Relaxed crystal structures

K2MgSn (P63/mmc), relaxed in r2SCAN+rVV10:
{"group": "P6_3/mmc", "cell": {"a": 5.241, "c": 11.96}, "sites": [["K", "4f", "1/3", "2/3", 0.5831], ["Mg", "2b", 0, 0, 0.25], ["Sn", "2c", "1/3", "2/3", 0.25]]}

K3Bi (P63/mmc), relaxed in r2SCAN+rVV10:
{"group": "P6_3/mmc", "cell": {"a": 6.127, "c": 10.858}, "sites": [["K", "4f", "1/3", "2/3", 0.5827], ["K", "2b", 0, 0, 0.25], ["Bi", "2c", "1/3", "2/3", 0.25]]}

K2AgBi (P63/mmc), relaxed in r2SCAN+rVV10:
{"group": "P6_3/mmc", "cell": {"a": 5.202, "c": 11.443}, "sites": [["K", "4f", "1/3", "2/3", 0.5874], ["Ag", "2b", 0, 0, 0.25], ["Bi", "2c", "1/3", "2/3", 0.25]]}

K2SrPb (P63/mmc), relaxed in r2SCAN+rVV10:
{"group": "P6_3/mmc", "cell": {"a": 5.956, "c": 11.517}, "sites": [["K", "4f", "1/3", "2/3", 0.5735], ["Sr", "2b", 0, 0, 0.25], ["Pb", "2c", "1/3", "2/3", 0.25]]}

K3As (P63/mmc), relaxed in r2SCAN+rVV10:
{"group": "P6_3/mmc", "cell": {"a": 5.748, "c": 10.165}, "sites": [["K", "4f", "1/3", "2/3", 0.5816], ["K", "2b", 0, 0, 0.25], ["As", "2c", "1/3", "2/3", 0.25]]}

Cs2KAs (P63/mmc), relaxed in r2SCAN+rVV10:
{"group": "P6_3/mmc", "cell": {"a": 5.879, "c": 11.447}, "sites": [["Cs", "4f", "1/3", "2/3", 0.5843], ["K", "2b", 0, 0, 0.25], ["As", "2c", "1/3", "2/3", 0.25]]}

K2NaBi (P63/mmc), relaxed in r2SCAN+rVV10:
{"group": "P6_3/mmc", "cell": {"a": 5.681, "c": 11.081}, "sites": [["K", "4f", "1/3", "2/3", 0.5854], ["Na", "2b", 0, 0, 0.25], ["Bi", "2c", "1/3", "2/3", 0.25]]}

Cs2KBi (P63/mmc), relaxed in r2SCAN+rVV10:
{"group": "P6_3/mmc", "cell": {"a": 6.291, "c": 12.054}, "sites": [["Cs", "4f", "1/3", "2/3", 0.5844], ["K", "2b", 0, 0, 0.25], ["Bi", "2c", "1/3", "2/3", 0.25]]}

Cs2KAs (F-43m), relaxed in r2SCAN+rVV10:
{"group": "F-43m", "cell": {"a": 8.489}, "sites": [["As", "4a", 0, 0, 0], ["Cs", "4b", 0.5, 0.5, 0.5], ["Cs", "4c", 0.25, 0.25, 0.25], ["K", "4d", 0.75, 0.75, 0.75]]}

Cs2KAs (P4/nmm), relaxed in r2SCAN+rVV10:
{"group": "P4/nmm", "origin": 2, "cell": {"a": 5.908, "c": 8.669}, "sites": [["K", "2a", 0.75, 0.25, 0], ["Cs", "2b", 0.75, 0.25, 0.5], ["As", "2c", 0.25, 0.25, 0.222], ["Cs", "2c", 0.25, 0.25, 0.7807]]}
